Relaxed point defects in AgAu2TaTe4 (Pma2)

Each is one defect in a periodic cell, named by the atoms that it adds and removes. Nearby atoms may have rearranged, and its site needn't be the most stable one. Unless it was free, the lattice is the bulk crystal's, which may come from another functional.

One interstitial H atom (Ag6Au12HTa6Te24, charge -1), loosely relaxed in r2SCAN+rVV10:
49
Lattice="-8.875 0 6.1852 0 8.9064 6.1852 -8.875 8.9064 -6.1852" pbc="T T T"
Au -6.648 6.509 -3.058
Te -6.662 8.794 -1.558
Te -11.052 8.998 -1.566
Te -10.991 13.462 -1.503
Au -8.508 13.599 -0.107
Ta -2.236 2.305 -0.002
Au -4.442 4.467 0.008
Ta -6.669 6.604 0.024
Ag -4.443 8.947 0.037
Ag -13.293 8.953 -0.012
Ta -11.083 11.22 0.003
Ag -8.857 8.965 0.065
H -15.526 8.344 1.086
Te -8.854 11.284 1.513
Te -4.421 2.285 1.613
Te -13.223 6.648 1.615
Te -8.892 6.689 1.582
Te -4.431 6.678 1.577
Te -13.3 11.189 1.563
Te -13.385 15.547 1.619
Te -8.96 15.578 1.62
Au -2.164 2.359 3.119
Au -6.658 6.648 3.114
Au -11.053 11.261 3.096
Au -15.53 15.358 3.447
Te -15.528 12.847 4.319
Te -6.626 4.392 4.604
Te -11.109 4.545 4.622
Te -11.085 9.005 4.626
Te -2.286 9.001 4.62
Te -6.681 8.868 4.661
Te -6.676 13.247 4.673
Te -11.186 13.446 4.685
Au -8.863 4.478 6.149
Au -13.666 13.579 6.071
Au -4.395 4.49 6.155
Ta -6.664 6.616 6.188
Ta -11.102 11.211 6.197
Au -8.927 13.376 6.195
Ag -8.901 8.889 6.27
Ag -4.468 8.912 6.277
Ta -15.526 15.786 6.312
Te -8.865 2.25 7.702
Te -13.349 11.267 7.679
Te -8.812 6.633 7.807
Te -8.884 11.168 7.785
Au -11.157 11.233 9.263
Te -6.657 8.912 10.652
Ag -8.906 8.911 12.309

One interstitial H atom (Ag12Au24HTa12Te48, charge +1), relaxed in r2SCAN+rVV10:
97
Lattice="-8.875 8.9064 6.1852 -8.875 -8.9064 6.1852 8.875 8.9064 12.3703" pbc="T T T"
Ag -0.008 0.013 0.018
Au -2.267 2.28 3.107
Te -6.63 -0.129 4.636
Te -2.22 4.519 4.618
Te -2.257 0.062 4.662
H -4.235 -2.943 5.008
Au -4.302 -4.231 5.943
Ta -6.67 -2.31 6.212
Ag -0.015 -0.012 6.211
Ta -2.231 2.295 6.2
Au -0.021 4.432 6.188
Au -4.43 4.504 6.174
Ta -6.657 6.646 6.173
Ag -4.451 0 6.294
Te -8.918 -2.242 7.738
Te -8.839 2.249 7.703
Te -8.882 6.666 7.738
Te -4.427 6.73 7.727
Te -8.895 -6.673 7.782
Te 0 2.232 7.759
Te -4.461 2.3 7.756
Te -0.002 6.625 7.768
Te -4.488 -2.24 7.87
Au -11.084 2.163 9.205
Au -6.762 -2.323 9.335
Au -2.23 2.282 9.282
Au -6.652 6.636 9.264
Au 2.235 6.589 9.285
Te -10.885 4.426 10.7
Te -2.246 9.049 10.735
Te -6.677 -4.557 10.828
Te -6.657 -0.079 10.831
Te -11.093 0.019 10.835
Te -2.221 0.066 10.828
Te -6.602 4.4 10.785
Te 2.221 4.362 10.809
Te -2.211 4.519 10.794
Te -6.664 8.846 10.822
Te 2.223 8.819 10.813
Au -4.438 -4.436 12.339
Ta -10.998 2.265 12.32
Au -0.002 4.442 12.346
Ag -0.032 8.909 12.341
Ta -2.225 11.235 12.332
Ta -6.652 -2.31 12.387
Ag -8.873 -0.041 12.417
Ag -4.438 -0.001 12.417
Ag -13.363 0.103 12.377
Ta -2.216 2.293 12.373
Au -8.766 4.428 12.405
Au -4.407 4.469 12.364
Ta -6.633 6.625 12.368
Ta 2.204 6.601 12.369
Ag -4.423 8.92 12.378
Ag 4.428 8.897 12.416
Te -13.279 2.484 13.759
Te -4.419 -2.259 13.939
Te -8.844 2.219 13.948
Te 0.015 2.25 13.933
Te -4.445 2.264 13.934
Te -8.863 6.643 13.939
Te 4.421 6.637 13.948
Te -4.403 6.674 13.925
Te -0.05 6.66 13.899
Te -4.441 11.176 13.908
Te 0.007 11.158 13.886
Te 4.402 11.162 13.927
Au -11.118 2.418 15.418
Au 2.156 6.558 15.444
Au -2.209 11.224 15.429
Au -2.212 2.282 15.46
Au -6.625 6.623 15.457
Te -2.234 0.066 17.006
Te 2.132 4.348 17.013
Te -6.645 4.387 16.969
Te -2.23 4.514 16.983
Te -11.091 4.595 16.981
Te -6.652 8.843 16.996
Te -2.208 8.99 16.961
Te 2.231 13.311 16.991
Te -2.22 13.44 16.972
Au -8.863 4.461 18.514
Au -4.445 4.453 18.534
Ta -6.646 6.617 18.545
Ag 0.005 8.896 18.547
Ta -2.209 11.2 18.526
Au -4.427 13.362 18.531
Au -0.004 13.382 18.521
Ta -2.235 2.281 18.563
Au -0.07 4.437 18.594
Ag -8.867 8.906 18.581
Ag -4.419 8.887 18.555
Te -8.875 6.649 20.106
Te -4.415 6.651 20.109
Te -4.447 11.142 20.086
Au -6.647 6.614 21.63
Te -6.681 8.855 23.154

One interstitial H atom (Ag12Au24HTa12Te48, atomic moments summing to 0.7 μB), relaxed in r2SCAN+rVV10:
97
Lattice="-8.875 8.9064 6.1852 -8.875 -8.9064 6.1852 8.875 8.9064 12.3703" pbc="T T T"
Ag -0.009 -0.008 0.028
Au -2.221 2.324 3.078
Te -2.204 0.092 4.611
Te -2.217 4.539 4.616
Au -8.86 -4.431 6.204
Ta -6.609 -2.301 6.176
Ag -4.447 0.041 6.16
Ag 0.001 0.001 6.22
Ta -2.215 2.304 6.174
Au -4.441 4.455 6.152
Au 0.01 4.509 6.184
Ta -6.662 6.602 6.178
Ag -8.866 -0.042 6.268
Te -4.319 -2.25 7.641
Te -8.859 -6.657 7.745
Te -8.857 2.249 7.746
Te -4.445 2.261 7.735
Te 0.006 2.269 7.735
Te -8.891 6.638 7.737
Te -4.433 6.644 7.741
Te -8.758 -2.271 7.835
Te -0.071 6.646 7.778
Au 2.222 6.595 9.146
Au -6.435 -2.288 9.288
Au -11.096 2.271 9.259
Au -2.217 2.285 9.271
Au -6.663 6.6 9.269
Te 2.232 4.387 10.739
Te -6.714 -4.656 10.789
Te -6.771 0.049 10.825
Te -11.125 0.059 10.814
Te -2.269 0.077 10.833
Te -6.654 4.372 10.797
Te -11.079 4.505 10.774
Te -2.22 4.522 10.785
Te -6.656 8.823 10.814
Te 2.243 8.798 10.76
Te -2.213 8.965 10.802
H -5.333 -2.243 10.897
Ta -6.605 -2.315 12.266
Au -13.309 4.417 12.297
Au -8.874 4.44 12.345
Au -4.435 4.449 12.34
Au 0.021 4.439 12.3
Ta 2.237 6.597 12.328
Ag -13.336 0 12.407
Ag -8.937 -0.042 12.437
Ag -0.026 -0.013 12.389
Ag -4.529 0.052 12.399
Ta -11.102 2.285 12.36
Ta -2.222 2.301 12.372
Ta -6.654 6.602 12.368
Ag -4.43 8.879 12.386
Ag 0.029 8.896 12.356
Ag 4.433 8.908 12.388
Ta -2.217 11.169 12.377
Au -4.506 13.248 12.362
Te -4.4 -2.28 13.863
Te -8.877 2.243 13.925
Te -13.331 2.26 13.925
Te 0.024 2.258 13.906
Te -8.886 6.641 13.922
Te -4.426 6.636 13.932
Te 0.009 6.638 13.887
Te 4.457 6.635 13.9
Te 0.028 11.135 13.914
Te 4.425 11.163 13.919
Te -4.435 2.279 13.955
Te -4.435 11.099 13.962
Au 2.227 6.599 15.432
Au -11.1 2.293 15.456
Au -2.185 2.335 15.461
Au -6.658 6.598 15.455
Au -2.184 11.16 15.463
Te -2.216 0.097 16.99
Te -6.667 4.37 16.983
Te 2.207 4.38 16.974
Te -11.13 4.497 17.008
Te -2.196 4.551 17.007
Te -6.673 8.821 16.997
Te 2.194 8.817 16.987
Te -2.197 8.947 17.027
Te 2.217 13.276 16.979
Te -2.214 13.402 16.97
Au -8.891 4.438 18.529
Au -4.44 4.451 18.52
Au -4.446 13.34 18.503
Au -0.004 13.348 18.523
Ta -2.212 2.305 18.555
Ta -6.665 6.601 18.55
Ag -4.448 8.898 18.574
Ta -2.212 11.183 18.556
Te -8.894 6.638 20.108
Te -4.436 6.643 20.11
Te -4.452 11.157 20.101
Au -6.665 6.596 21.636
Te -6.668 8.82 23.179
